Relaxed structures from a DFT study of B on N's site in InAl7N8 (Cm)

They can include metastable forms and reference structures, such as a clean host or a free molecule. Learned potentials proposed many of the starting structures, and made any amorphous part.

A periodic cell (Al28BIn4N31, charge +3, atomic moments summing to 0.5 μB), relaxed in r2SCAN:
64
Lattice="-5.0701 6.3149 5.4776 5.0701 6.3149 -5.4776 -5.1002 6.3149 -5.4806" pbc="T T T"
Al -0.023 11.047 -8.153
N -0.743 9.494 -7.419
Al -2.616 9.498 -7.295
Al -2.503 12.647 -7.269
N -0.597 12.642 -7.269
Al -2.654 15.807 -7.286
In -5.033 6.344 -5.473
In 0.011 9.468 -5.479
N 2.119 9.501 -5.453
Al -5.099 9.515 -5.443
N -3.163 9.498 -5.433
N -2.996 12.634 -5.431
Al -0.038 12.632 -5.427
Al -5.089 15.794 -5.445
N -3.169 15.777 -5.434
Al -2.525 11.058 -4.573
N -0.674 7.791 -4.466
Al -2.565 7.929 -4.523
N -5.735 10.967 -4.457
Al -2.557 14.204 -4.504
N -5.796 14.376 -4.479
N -5.687 17.278 -4.456
N -5.669 8.032 -4.45
Al 2.67 8.092 -4.398
N -0.682 11.158 -4.444
N -3.202 4.714 -2.674
Al -0.024 4.765 -2.704
N 1.9 4.789 -2.715
Al 0.031 7.833 -2.749
Al -5.088 7.909 -2.685
N -3.179 7.875 -2.727
N 1.923 7.874 -2.705
Al -5.214 11.049 -2.695
Al 0.005 11.07 -2.729
N -3.203 14.238 -2.684
Al -5.138 14.262 -2.724
N -3.196 10.985 -2.453
N -0.711 6.324 -1.952
N -5.838 9.465 -1.962
Al -2.337 9.291 -1.927
N -0.659 12.649 -1.949
Al -7.656 12.666 -1.91
N -5.748 12.665 -1.88
Al -2.488 3.181 -1.803
N -0.574 3.174 -1.794
Al -2.593 6.292 -1.822
N -0.505 9.449 -1.831
Al -2.497 12.742 -1.847
B -3.417 10.941 -0.928
N -2.995 9.68 -0.16
N -3.157 6.361 0.025
In -0.009 6.355 0.004
In -5.224 9.466 0.014
N -7.939 12.629 -0.014
Al -5.684 12.584 -0.009
Al -2.52 4.782 0.957
N -5.744 7.776 1.034
Al -2.546 7.912 0.95
Al -7.685 11.008 1.014
N -5.818 11.121 1.074
Al -2.421 11.102 1.063
N -3.188 7.942 2.731
N -3.174 4.765 2.752
Al -5.08 7.925 2.761

A periodic cell (Al56BIn8N63, charge -2), relaxed in r2SCAN:
128
Lattice="-10.1702 -6.3149 -0.003 10.1702 -6.3149 0.003 0.0301 -6.3149 10.9582" pbc="T T T"
N -2.976 -9.553 0.01
Al -0.032 -9.494 0.033
N 1.906 -9.487 0.011
In -5.078 -9.434 0.016
N -8.091 -6.315 -0.003
Al -5.085 -6.314 0.045
B -3.071 -6.315 0.017
N 1.981 -6.315 0.004
Al 5.021 -6.315 0.038
N 6.979 -6.315 0.026
In -5.078 -3.195 0.015
N -2.976 -3.077 0.01
Al -0.032 -3.135 0.033
N 1.906 -3.143 0.011
Al 2.477 -7.877 0.935
Al 2.477 -4.753 0.935
Al -2.556 -11.079 0.957
Al 2.51 -11.052 0.956
N -0.675 -10.961 1.02
Al -2.525 -7.95 0.982
Al -7.66 -7.893 0.953
Al 7.614 -7.866 0.96
N -5.821 -7.789 1.038
N 4.376 -7.786 1.003
N -5.822 -4.84 1.039
N 4.375 -4.843 1.003
Al -2.524 -4.68 0.982
N -0.675 -1.668 1.02
N -0.608 -8.092 1.058
N -0.607 -4.538 1.058
Al -5.098 -7.874 2.744
Al 5.046 -7.877 2.743
Al -5.098 -4.755 2.744
Al 5.045 -4.753 2.743
N -3.201 -11.079 2.765
Al -0.028 -11.036 2.759
N 1.878 -11.035 2.775
N -8.292 -7.909 2.772
N -3.195 -7.922 2.824
Al -0.007 -7.924 2.769
N 1.904 -7.913 2.78
N 6.97 -7.866 2.768
Al 10.142 -7.909 2.762
N -3.195 -4.708 2.824
Al -0.006 -4.705 2.769
N 1.904 -4.716 2.78
N -0.723 -9.485 3.537
N -5.805 -6.315 3.526
N 4.364 -6.315 3.525
N -0.723 -3.145 3.537
Al -2.512 -12.63 3.648
Al 2.48 -12.63 3.65
Al -7.584 -9.47 3.647
Al -2.514 -6.315 3.62
N -0.591 -12.63 3.664
N -5.674 -9.475 3.665
Al -2.613 -9.487 3.667
Al 2.586 -9.474 3.65
N 4.496 -9.469 3.668
Al 7.557 -9.458 3.67
N -0.582 -6.315 3.661
Al 2.478 -6.315 3.654
N -2.958 -12.63 5.472
Al -0.016 -12.63 5.51
N 1.939 -12.63 5.505
N -8.042 -9.473 5.482
Al -5.104 -9.477 5.511
N -3.157 -9.475 5.503
In 0.02 -9.464 5.474
N 2.128 -9.471 5.485
Al 5.066 -9.467 5.514
N 7.013 -9.47 5.506
In -5.064 -6.315 5.471
N -2.958 -6.315 5.479
Al -0.034 -6.315 5.51
N 1.922 -6.315 5.507
In 5.101 -6.315 5.481
In 0.02 -3.167 5.474
Al -2.524 -14.216 6.411
Al 2.562 -14.212 6.434
Al -7.619 -11.052 6.434
Al 7.624 -11.05 6.435
Al -2.524 -11.044 6.41
Al 2.562 -11.048 6.434
Al -2.546 -7.894 6.432
Al 2.55 -7.892 6.437
N -0.644 -14.105 6.468
N -0.644 -11.154 6.469
N -5.747 -10.939 6.486
N 4.437 -10.937 6.493
N -5.734 -8.007 6.49
N 4.423 -8.006 6.49
N -0.665 -7.781 6.489
N -0.665 -4.849 6.489
N -3.174 -14.253 8.165
Al 0.018 -14.201 8.213
N 1.928 -14.21 8.231
Al 5.07 -14.231 8.247
N -8.281 -11.066 8.231
Al -5.08 -11.05 8.237
Al 0.018 -11.058 8.213
Al 10.149 -11.065 8.235
N -3.174 -11.007 8.164
N 1.928 -11.05 8.231
Al 5.07 -11.029 8.247
N 6.986 -11.035 8.241
N -3.184 -7.91 8.238
Al -0.021 -7.88 8.232
N 1.889 -7.878 8.234
Al 5.09 -7.894 8.24
N -0.63 -12.63 8.891
N -5.784 -9.484 9.006
N 4.386 -9.461 9.009
N -0.723 -6.315 8.99
Al -2.504 -15.764 9.141
N -0.575 -15.787 9.135
Al 2.5 -15.799 9.132
Al -7.59 -12.63 9.123
N -5.713 -12.63 9.102
Al -2.56 -12.63 9.061
N 4.485 -12.63 9.147
Al 7.556 -12.63 9.134
Al -2.504 -9.496 9.141
N -0.575 -9.473 9.135
Al 2.5 -9.461 9.132
Al 2.539 -12.63 9.158
In 0.013 -6.315 10.94
In -0.272 -12.63 10.954

A periodic cell (Al56BIn8N63, atomic moments summing to 1.1 μB), relaxed in r2SCAN:
128
Lattice="-10.1702 -6.3149 -0.003 10.1702 -6.3149 0.003 0.0301 -6.3149 10.9582" pbc="T T T"
In -5.064 -9.46 0.002
N -2.949 -9.481 0.031
Al -0.001 -9.49 0.035
N 1.933 -9.476 0.019
B -3.157 -6.313 0.044
In -0.078 -6.314 0.01
N 2.071 -6.315 0.009
Al 5.054 -6.315 0.039
N 7.01 -6.315 0.034
In -5.064 -3.171 0.002
N 1.933 -3.153 0.019
N -2.949 -3.149 0.032
Al -0.001 -3.138 0.035
Al -2.534 -11.066 0.963
Al 2.531 -11.043 0.956
N -0.654 -10.947 1.019
Al -7.64 -7.902 0.953
Al 2.535 -7.887 0.952
Al 7.636 -7.878 0.966
N -5.772 -7.787 1.012
N 4.422 -7.786 1.01
N -5.771 -4.845 1.011
N 4.421 -4.844 1.01
Al 2.535 -4.743 0.953
N -0.654 -1.681 1.019
N -0.579 -8.051 1.051
Al -2.438 -7.986 1.085
Al -2.437 -4.645 1.086
N -0.578 -4.577 1.051
Al -5.087 -7.871 2.745
Al -5.087 -4.759 2.745
N -3.177 -11.071 2.768
Al -0.007 -11.036 2.763
N 1.905 -11.034 2.766
N -8.266 -7.911 2.763
N -3.173 -7.903 2.827
Al 0.029 -7.919 2.788
N 1.93 -7.912 2.778
Al 5.072 -7.879 2.755
N 6.994 -7.874 2.771
Al 10.163 -7.908 2.766
Al 5.072 -4.751 2.755
N -3.173 -4.727 2.828
Al 0.029 -4.71 2.789
N 1.93 -4.717 2.779
N -0.707 -9.479 3.536
N -5.789 -6.315 3.518
N 4.388 -6.315 3.526
N -0.707 -3.151 3.536
Al -2.494 -12.63 3.655
N -0.574 -12.629 3.67
Al 2.491 -12.63 3.652
Al -7.568 -9.468 3.653
N -5.654 -9.464 3.657
Al -2.596 -9.491 3.686
Al 2.602 -9.476 3.655
N 4.517 -9.48 3.659
Al 7.574 -9.454 3.689
Al -2.484 -6.315 3.668
N -0.56 -6.314 3.672
Al 2.505 -6.315 3.659
In -5.064 -12.63 5.48
N -2.952 -12.63 5.483
Al -0.005 -12.629 5.518
N 1.946 -12.63 5.506
In -10.143 -9.472 5.484
N -8.037 -9.464 5.481
Al -5.099 -9.467 5.508
N -3.149 -9.469 5.513
In 0.027 -9.473 5.487
N 2.133 -9.48 5.484
Al 5.071 -9.478 5.511
N 7.021 -9.476 5.516
In -5.063 -6.315 5.474
N -2.953 -6.315 5.498
Al -0.013 -6.315 5.525
N 1.939 -6.315 5.507
Al -2.523 -14.22 6.41
Al 2.565 -14.207 6.44
Al 2.565 -11.052 6.439
Al 7.638 -11.052 6.449
Al -7.615 -11.045 6.424
Al -2.523 -11.04 6.411
Al -2.532 -7.892 6.446
Al 2.554 -7.899 6.427
N -0.646 -14.095 6.494
N -0.647 -11.165 6.494
N -5.742 -10.931 6.474
N 4.443 -10.94 6.499
N -5.728 -8.005 6.496
N 4.428 -8.013 6.477
N -0.654 -7.783 6.495
N -0.655 -4.846 6.496
N -3.181 -14.253 8.19
Al 0.01 -14.193 8.235
N 1.922 -14.192 8.245
Al 5.088 -14.226 8.244
N -8.272 -11.054 8.226
Al 0.009 -11.066 8.235
N 1.921 -11.067 8.245
Al 10.161 -11.063 8.238
Al -5.099 -11.031 8.213
N -3.181 -11.008 8.191
Al 5.088 -11.034 8.244
Al -0.009 -7.883 8.235
N 1.898 -7.891 8.229
Al 5.071 -7.915 8.216
N 7.005 -11.029 8.261
N -3.166 -7.917 8.258
Al -2.607 -12.631 8.978
N -0.704 -12.63 8.98
N -5.776 -9.476 9.005
N 4.394 -9.47 9.008
N -0.698 -6.315 9.003
Al -2.482 -15.774 9.145
N -0.562 -15.782 9.149
Al 2.506 -15.789 9.131
Al -7.618 -12.63 9.088
N -5.731 -12.63 9.057
Al 2.592 -12.63 9.147
N 4.518 -12.63 9.149
Al 7.581 -12.63 9.14
Al -2.482 -9.486 9.146
N -0.562 -9.478 9.149
Al 2.506 -9.471 9.131
N -8.011 -12.63 10.947
Al -5.255 -12.631 10.907
In -10.132 -12.63 10.951

A periodic cell (Al56BIn8N63, charge +2, atomic moments summing to 1 μB), relaxed in r2SCAN:
128
Lattice="-10.1702 -6.3149 -0.003 10.1702 -6.3149 0.003 0.0301 -6.3149 10.9582" pbc="T T T"
N -2.896 -9.571 0.032
Al -0.003 -9.473 0.031
N 1.918 -9.452 0.018
N -7.894 -6.362 0.021
In 0.014 -6.353 0.023
N 7.082 -6.352 0.044
N 2.127 -6.314 0.018
Al 5.098 -6.292 0.038
N -2.905 -3.166 0.035
B -3.596 -6.59 0.252
N -4.784 -7.385 0.817
Al -2.499 -11.11 0.989
Al 2.469 -10.939 1.036
Al -8.298 -7.966 0.955
Al 2.573 -7.878 0.968
Al 7.707 -7.905 0.974
N 4.455 -7.749 1.015
N 4.47 -4.776 0.995
N -5.852 -4.716 1.04
Al -2.547 -4.721 1.048
N -0.678 -4.665 1.035
Al 2.581 -4.747 0.958
N -0.426 -1.688 0.998
N -0.6 -10.945 1.051
Al -2.406 -8.137 1.129
N -0.577 -8.047 1.066
Al -5.055 -11.041 2.748
Al -4.909 -7.8 2.747
N -3.139 -11.083 2.787
Al 0.01 -11.047 2.812
N 1.905 -11.033 2.813
Al 5.07 -11.049 2.752
N -8.275 -7.912 2.789
Al 0.046 -7.926 2.813
N 1.951 -7.912 2.781
Al 5.105 -7.864 2.756
N 7.046 -7.886 2.762
N -3.187 -4.763 2.819
Al 0.023 -4.729 2.771
N 1.938 -4.707 2.756
Al -0.035 -14.229 2.854
N -3.044 -7.928 2.895
N -5.776 -6.325 3.475
N 4.411 -6.288 3.51
N -0.71 -3.178 3.531
Al -7.534 -9.465 3.638
N -0.666 -9.493 3.563
N -5.613 -9.402 3.587
Al -2.487 -12.643 3.688
N -0.571 -12.638 3.697
Al 2.513 -12.633 3.661
Al -2.538 -9.524 3.742
Al 2.62 -9.463 3.683
N 4.539 -9.459 3.676
Al 7.574 -9.481 3.692
Al -2.434 -6.318 3.703
N -0.526 -6.314 3.681
Al 2.52 -6.306 3.656
In -5.064 -12.628 5.477
N -2.953 -12.647 5.507
Al 0.008 -12.641 5.543
N 1.961 -12.635 5.505
In -10.128 -9.478 5.483
N -8.015 -9.462 5.462
Al -5.075 -9.45 5.495
N -3.132 -9.5 5.549
In 0.045 -9.496 5.52
N 2.148 -9.485 5.499
Al 5.087 -9.469 5.529
N 7.033 -9.477 5.525
In -5.058 -6.302 5.463
N -2.951 -6.319 5.509
Al 0.013 -6.32 5.527
N 1.963 -6.314 5.509
Al -2.518 -14.225 6.444
Al 2.579 -14.208 6.436
Al 2.577 -11.06 6.445
Al 7.647 -11.056 6.447
Al -7.596 -11.036 6.408
Al -2.522 -7.901 6.444
Al 2.569 -7.905 6.419
N -0.637 -14.108 6.51
N -0.644 -11.188 6.517
Al -2.521 -11.077 6.459
N -5.724 -10.915 6.461
N 4.454 -10.936 6.508
N -5.713 -7.994 6.483
N 4.44 -8.004 6.495
N -0.647 -7.789 6.486
N -0.645 -4.851 6.481
N -3.184 -14.262 8.248
Al 0.015 -14.198 8.249
N 1.931 -14.187 8.246
Al 0.008 -11.102 8.246
N -8.272 -11.048 8.219
Al -5.097 -11.015 8.209
Al 10.166 -11.05 8.209
Al -5.07 -7.905 8.229
Al -0.012 -7.911 8.214
N 1.89 -7.914 8.224
Al 5.073 -7.906 8.232
N -3.184 -11.06 8.267
N 1.925 -11.087 8.25
Al 5.104 -11.027 8.251
N 7.019 -11.042 8.261
N -3.154 -7.928 8.258
Al -7.648 -12.644 8.99
N -5.759 -12.603 9.046
N -0.723 -12.65 9.04
N -5.772 -9.465 9.006
N 4.389 -9.454 9.038
N -0.676 -6.324 8.966
Al 2.509 -15.777 9.13
Al -2.612 -12.676 9.095
Al 2.627 -12.636 9.144
Al 7.588 -12.644 9.128
Al -2.487 -9.496 9.131
N -0.576 -9.5 9.127
Al 2.502 -9.493 9.12
Al -2.46 -15.81 9.15
N -0.547 -15.795 9.153
N 4.553 -12.624 9.156
In 0.006 -18.859 10.885
Al -5.846 -12.503 10.91
Al -0.052 -9.573 10.941
In -5.006 -9.436 10.945
In -4.982 -15.703 10.955
N 1.918 -9.535 10.957

A periodic cell (Al56BIn8N63, charge +4), relaxed in r2SCAN:
128
Lattice="-10.1702 -6.3149 -0.003 10.1702 -6.3149 0.003 0.0301 -6.3149 10.9582" pbc="T T T"
Al 0.028 -9.468 0.016
N 1.935 -9.457 0.016
N -7.932 -6.31 0.001
Al -5.845 -6.317 0.022
In 0.031 -6.31 -0.001
N 2.123 -6.319 0.004
Al 5.057 -6.331 0.021
N 7.021 -6.278 0.005
N 1.936 -3.18 0.023
In 4.936 -3.183 0.006
N -2.957 -3.117 0.006
Al 0.009 -3.14 0.011
Al -2.53 -11.106 0.975
Al 2.504 -10.971 1.006
N -0.678 -10.908 0.984
Al -7.704 -7.961 1.013
N -0.607 -8.013 1.023
Al 2.57 -7.883 0.96
N -5.81 -7.822 1.045
N 4.447 -7.788 1.009
Al 7.646 -7.827 0.957
N 4.442 -4.874 1.023
N -5.777 -4.813 1.033
Al 2.545 -4.765 0.971
N -0.611 -4.612 1.024
N -0.635 -1.673 1.002
Al -2.414 -7.967 1.112
Al -2.387 -4.369 1.184
N -3.177 -11.04 2.739
Al 5.056 -11.071 2.768
Al -0.03 -11.02 2.766
N 1.878 -11.027 2.774
N -8.296 -7.918 2.789
Al -5.12 -7.869 2.768
N -3.193 -7.858 2.76
Al 0.042 -7.91 2.785
N 1.935 -7.913 2.764
Al 5.077 -7.877 2.755
N 7.004 -7.866 2.762
Al 10.14 -7.906 2.777
N -3.185 -4.742 2.784
Al 0.037 -4.721 2.794
N 1.928 -4.719 2.771
Al 5.07 -4.749 2.771
N -0.72 -9.456 3.518
N -5.809 -6.311 3.515
N 4.394 -6.315 3.52
N -0.731 -3.164 3.522
Al -2.5 -12.615 3.652
N -0.593 -12.619 3.667
Al 2.47 -12.629 3.663
Al -7.571 -9.472 3.665
N -5.651 -9.468 3.663
Al -2.597 -9.469 3.678
Al 2.602 -9.471 3.663
N 4.527 -9.473 3.668
Al 7.561 -9.439 3.702
Al -2.467 -6.31 3.665
N -0.559 -6.316 3.656
Al 2.509 -6.32 3.658
N -2.971 -12.627 5.499
Al -0.005 -12.622 5.516
N 1.931 -12.639 5.507
In -10.128 -9.482 5.47
N -8.034 -9.471 5.485
Al -5.099 -9.47 5.515
N -3.148 -9.476 5.502
In 0.032 -9.479 5.472
N 2.142 -9.482 5.484
Al 5.052 -9.488 5.52
N 7.016 -9.479 5.538
In -5.073 -6.329 5.468
N -2.961 -6.337 5.461
Al 0.007 -6.327 5.511
N 1.957 -6.321 5.503
In 5.081 -6.311 5.476
Al -2.484 -14.22 6.289
Al 2.576 -14.21 6.43
Al 2.567 -11.064 6.425
Al 7.656 -11.101 6.395
Al -7.595 -11.049 6.411
Al -2.522 -11.031 6.411
Al -2.518 -7.901 6.422
Al 2.561 -7.906 6.415
N -0.665 -14.105 6.511
N -0.655 -11.166 6.497
N 4.442 -10.954 6.488
N -5.72 -10.939 6.493
N -5.723 -8.01 6.494
N 4.462 -8.012 6.504
N -0.644 -7.787 6.484
N -0.645 -4.856 6.479
Al 0.055 -14.209 8.223
N 1.937 -14.2 8.24
N -8.24 -11.06 8.216
Al 0.047 -11.056 8.212
N 1.934 -11.086 8.234
Al 5.076 -11.072 8.22
N 7.003 -11.115 8.197
Al -5.103 -11.033 8.232
Al -5.072 -7.923 8.228
N -3.15 -7.935 8.237
Al 0.005 -7.894 8.215
N 1.917 -7.902 8.225
Al 0.049 -4.787 8.195
N -3.174 -11.032 8.255
Al 4.96 -7.928 8.257
N -3.196 -14.287 8.56
Al -2.348 -16.02 8.993
Al -7.639 -12.634 9.036
N -0.643 -12.632 8.991
Al -2.453 -12.545 8.977
N -5.766 -9.482 9.005
N 4.376 -9.508 8.996
N -0.659 -6.323 9.006
N -0.517 -15.82 9.123
Al 2.522 -15.787 9.12
Al 7.613 -12.681 9.113
N -5.705 -12.638 9.115
Al 2.62 -12.642 9.127
N 4.537 -12.646 9.144
Al -2.453 -9.46 9.127
N -0.544 -9.485 9.142
Al 2.481 -9.501 9.113
B -3.154 -14.285 10.058
N -2.984 -15.58 10.782
In -10.089 -12.612 10.948
In -5.047 -9.476 10.948

A periodic cell (Al56BIn8N63, charge -1, atomic moments summing to 0.6 μB), relaxed in r2SCAN:
128
Lattice="-10.1702 -6.3149 -0.003 10.1702 -6.3149 0.003 0.0301 -6.3149 10.9582" pbc="T T T"
In -5.062 -9.455 0.008
N -2.958 -9.541 0.016
Al -0.015 -9.497 0.037
N 1.927 -9.488 0.02
In -0.153 -6.319 0.021
N 2.04 -6.32 0.009
Al 5.046 -6.319 0.038
N 6.999 -6.313 0.032
In -5.054 -3.194 0.005
N -2.951 -3.082 0.007
Al -0.003 -3.127 0.028
N 1.929 -3.15 0.012
B -3.104 -6.322 0.072
Al 2.518 -7.891 0.945
Al 2.514 -4.747 0.947
Al -2.537 -11.079 0.964
Al 2.534 -11.061 0.952
N -0.658 -10.957 1.023
Al -2.505 -7.985 1.036
Al -7.655 -7.899 0.956
Al 7.636 -7.862 0.964
N -5.807 -7.806 1.028
N 4.407 -7.794 1.001
N -5.774 -4.866 1.008
N 4.402 -4.851 1.005
Al -2.442 -4.64 0.98
N -0.654 -1.671 1.021
N -0.602 -8.074 1.054
N -0.562 -4.551 1.051
Al -5.096 -7.883 2.746
Al 5.067 -7.88 2.743
Al -5.08 -4.762 2.732
Al 5.063 -4.758 2.747
N -3.187 -11.081 2.769
Al -0.012 -11.038 2.763
N 1.9 -11.039 2.766
N -8.279 -7.911 2.772
N -3.187 -7.921 2.834
Al 0.013 -7.925 2.779
N 1.922 -7.918 2.777
N 6.987 -7.867 2.769
Al 10.154 -7.907 2.767
N -3.17 -4.722 2.79
Al 0.019 -4.705 2.783
N 1.925 -4.717 2.781
N -0.708 -9.484 3.54
N -5.79 -6.317 3.515
N 4.375 -6.321 3.52
N -0.709 -3.148 3.539
Al -2.497 -6.316 3.632
Al -2.497 -12.631 3.655
N -0.576 -12.629 3.672
Al 2.492 -12.632 3.65
Al -7.575 -9.468 3.653
N -5.663 -9.48 3.664
Al -2.599 -9.495 3.676
Al 2.601 -9.482 3.651
N 4.515 -9.478 3.657
Al 7.572 -9.46 3.666
N -0.569 -6.315 3.662
Al 2.491 -6.319 3.658
In 0.022 -15.784 5.486
N -2.957 -12.627 5.479
Al -0.009 -12.628 5.517
N 1.943 -12.629 5.505
N -8.04 -9.468 5.484
Al -5.101 -9.469 5.511
N -3.151 -9.473 5.506
In 0.028 -9.471 5.484
N 2.137 -9.476 5.483
Al 5.073 -9.477 5.509
N 7.021 -9.465 5.507
In -5.064 -6.315 5.468
N -2.953 -6.309 5.48
Al -0.021 -6.313 5.513
N 1.933 -6.316 5.507
In 5.102 -6.315 5.476
Al -2.523 -14.208 6.423
Al 2.561 -14.208 6.438
Al 2.565 -11.051 6.435
Al -7.619 -11.049 6.429
Al -2.521 -11.039 6.411
Al 7.636 -11.046 6.435
Al -2.536 -7.889 6.429
Al 2.557 -7.896 6.431
N -0.645 -14.094 6.491
N -0.642 -11.16 6.49
N -5.745 -10.935 6.477
N 4.441 -10.941 6.495
N -5.733 -8.003 6.493
N 4.431 -8.012 6.48
N -0.657 -7.78 6.487
N -0.656 -4.846 6.49
N -3.176 -14.231 8.202
Al 0.003 -14.192 8.236
N 1.919 -14.195 8.242
Al 5.081 -14.225 8.243
N -8.273 -11.061 8.229
Al 0.009 -11.059 8.234
N 1.923 -11.063 8.239
Al 10.158 -11.061 8.235
Al -5.097 -11.03 8.222
N -3.184 -10.987 8.174
Al 5.083 -11.031 8.243
N 6.998 -11.029 8.242
N -3.174 -7.896 8.236
Al -0.012 -7.876 8.229
N 1.898 -7.883 8.23
Al 5.08 -7.907 8.226
Al -2.608 -12.579 9.042
N -0.689 -12.624 8.962
N -5.784 -9.473 9.007
N 4.391 -9.467 9.008
N -0.708 -6.311 8.994
Al -2.491 -15.771 9.145
N -0.567 -15.784 9.146
Al 2.498 -15.792 9.133
Al -7.602 -12.631 9.107
N -5.717 -12.631 9.074
N 4.505 -12.628 9.149
Al 7.573 -12.622 9.139
Al -2.49 -9.465 9.133
N -0.566 -9.466 9.14
Al 2.503 -9.466 9.129
Al 2.574 -12.63 9.152
Al -5.146 -12.673 10.937
N -8.038 -12.636 10.948
In 0.03 -6.312 10.943

A periodic cell (Al56BIn8N63, charge +1, atomic moments summing to 1.6 μB), relaxed in r2SCAN:
128
Lattice="-10.1702 -6.3149 -0.003 10.1702 -6.3149 0.003 0.0301 -6.3149 10.9582" pbc="T T T"
In -5.074 -9.472 0.003
N -2.961 -9.514 0.011
Al -0.005 -9.487 0.026
N 1.927 -9.466 0.023
N -7.998 -6.315 0.004
Al -5.483 -6.315 0.029
B -3.219 -6.315 0.032
In -0.036 -6.315 0.004
N 2.087 -6.315 0.009
Al 5.059 -6.314 0.04
N 7.014 -6.315 0.031
In -5.075 -3.157 0.004
N 1.927 -3.164 0.024
N -2.962 -3.116 0.012
Al -0.005 -3.143 0.026
Al -2.531 -11.085 0.963
Al 2.503 -11.018 0.981
N -0.647 -10.946 1.015
N -0.618 -8.033 1.034
Al -7.667 -7.926 0.978
Al 2.544 -7.884 0.959
Al 7.639 -7.86 0.966
N -5.795 -7.819 1.042
N 4.424 -7.779 1.017
N -5.795 -4.81 1.043
N 4.424 -4.85 1.017
Al 2.544 -4.745 0.96
N -0.618 -4.597 1.033
N -0.648 -1.683 1.016
Al -2.46 -8.078 1.074
Al -2.461 -4.553 1.074
N -3.175 -11.072 2.767
Al 5.068 -11.065 2.771
Al -0.014 -11.036 2.768
N 1.896 -11.029 2.781
N -8.274 -7.915 2.778
Al -5.103 -7.879 2.768
N -3.181 -7.895 2.8
Al 0.018 -7.914 2.783
N 1.919 -7.911 2.774
Al 5.073 -7.876 2.76
N 6.995 -7.873 2.771
Al 10.156 -7.909 2.772
Al 5.073 -4.753 2.76
N -3.181 -4.735 2.799
Al 0.018 -4.716 2.782
N 1.919 -4.718 2.774
N -0.714 -9.472 3.529
N -5.793 -6.315 3.525
N 4.386 -6.315 3.53
N -0.714 -3.157 3.529
Al -2.492 -12.63 3.66
N -0.574 -12.629 3.672
Al 2.485 -12.63 3.661
Al -7.571 -9.475 3.661
N -5.653 -9.472 3.671
Al -2.599 -9.493 3.685
Al 2.599 -9.469 3.664
N 4.517 -9.472 3.674
Al 7.571 -9.452 3.688
Al -2.482 -6.315 3.663
N -0.565 -6.315 3.667
Al 2.501 -6.315 3.661
In -5.066 -12.63 5.483
N -2.952 -12.63 5.488
Al -0.002 -12.629 5.52
N 1.947 -12.63 5.512
In -10.141 -9.476 5.478
N -8.034 -9.47 5.488
Al -5.099 -9.471 5.521
N -3.148 -9.469 5.512
In 0.029 -9.47 5.481
N 2.136 -9.475 5.491
Al 5.071 -9.473 5.523
N 7.023 -9.475 5.515
In -5.064 -6.315 5.482
N -2.952 -6.315 5.485
Al -0.008 -6.315 5.523
N 1.943 -6.315 5.509
Al -2.517 -14.221 6.407
Al 2.57 -14.208 6.439
Al 2.571 -11.051 6.439
Al 7.643 -11.055 6.441
Al -7.609 -11.048 6.429
Al -2.517 -11.039 6.407
Al -2.527 -7.889 6.438
Al 2.561 -7.896 6.432
N -0.643 -14.097 6.494
N -0.643 -11.162 6.495
N -5.733 -10.937 6.494
N 4.446 -10.938 6.503
N -5.725 -8.006 6.5
N 4.437 -8.007 6.497
N -0.65 -7.782 6.495
N -0.65 -4.848 6.495
N -3.166 -14.242 8.212
Al 0.031 -14.206 8.226
N 1.934 -14.195 8.246
Al 5.093 -14.224 8.245
N -8.26 -11.06 8.235
Al 0.031 -11.054 8.226
N 1.933 -11.065 8.246
Al 10.169 -11.067 8.236
Al -5.087 -11.029 8.23
N -3.165 -11.018 8.212
Al 5.094 -11.036 8.244
N -3.16 -7.911 8.248
Al -0.001 -7.879 8.232
N 1.91 -7.886 8.238
Al 5.083 -7.915 8.233
N 7.011 -11.033 8.251
Al -2.514 -12.63 8.923
N -0.658 -12.63 8.978
N -5.769 -9.477 9.01
N 4.401 -9.468 9.013
N -0.688 -6.315 9.01
Al -2.472 -15.792 9.132
N -0.557 -15.784 9.145
Al 2.511 -15.788 9.133
Al -7.612 -12.63 9.09
N -5.693 -12.63 9.108
Al 2.606 -12.63 9.141
Al 7.587 -12.63 9.138
Al -2.472 -9.467 9.133
N -0.557 -9.476 9.145
Al 2.511 -9.473 9.133
N 4.526 -12.629 9.152
In -10.113 -12.63 10.951
